Relaxed crystal structures

HfNb5C6 (C2/m), relaxed in r2SCAN:
{"group": "C2/m", "cell": {"a": 5.517, "b": 9.556, "c": 5.519, "beta": 109.46}, "sites": [["Hf", "2a", 0, 0, 0], ["Nb", "2d", 0, 0.5, 0.5], ["Nb", "4g", 0, 0.3333, 0], ["Nb", "4h", 0, 0.1663, 0.5], ["C", "4i", 0.2522, 0, 0.7504], ["C", "8j", 0.2481, 0.3324, 0.7469]]}
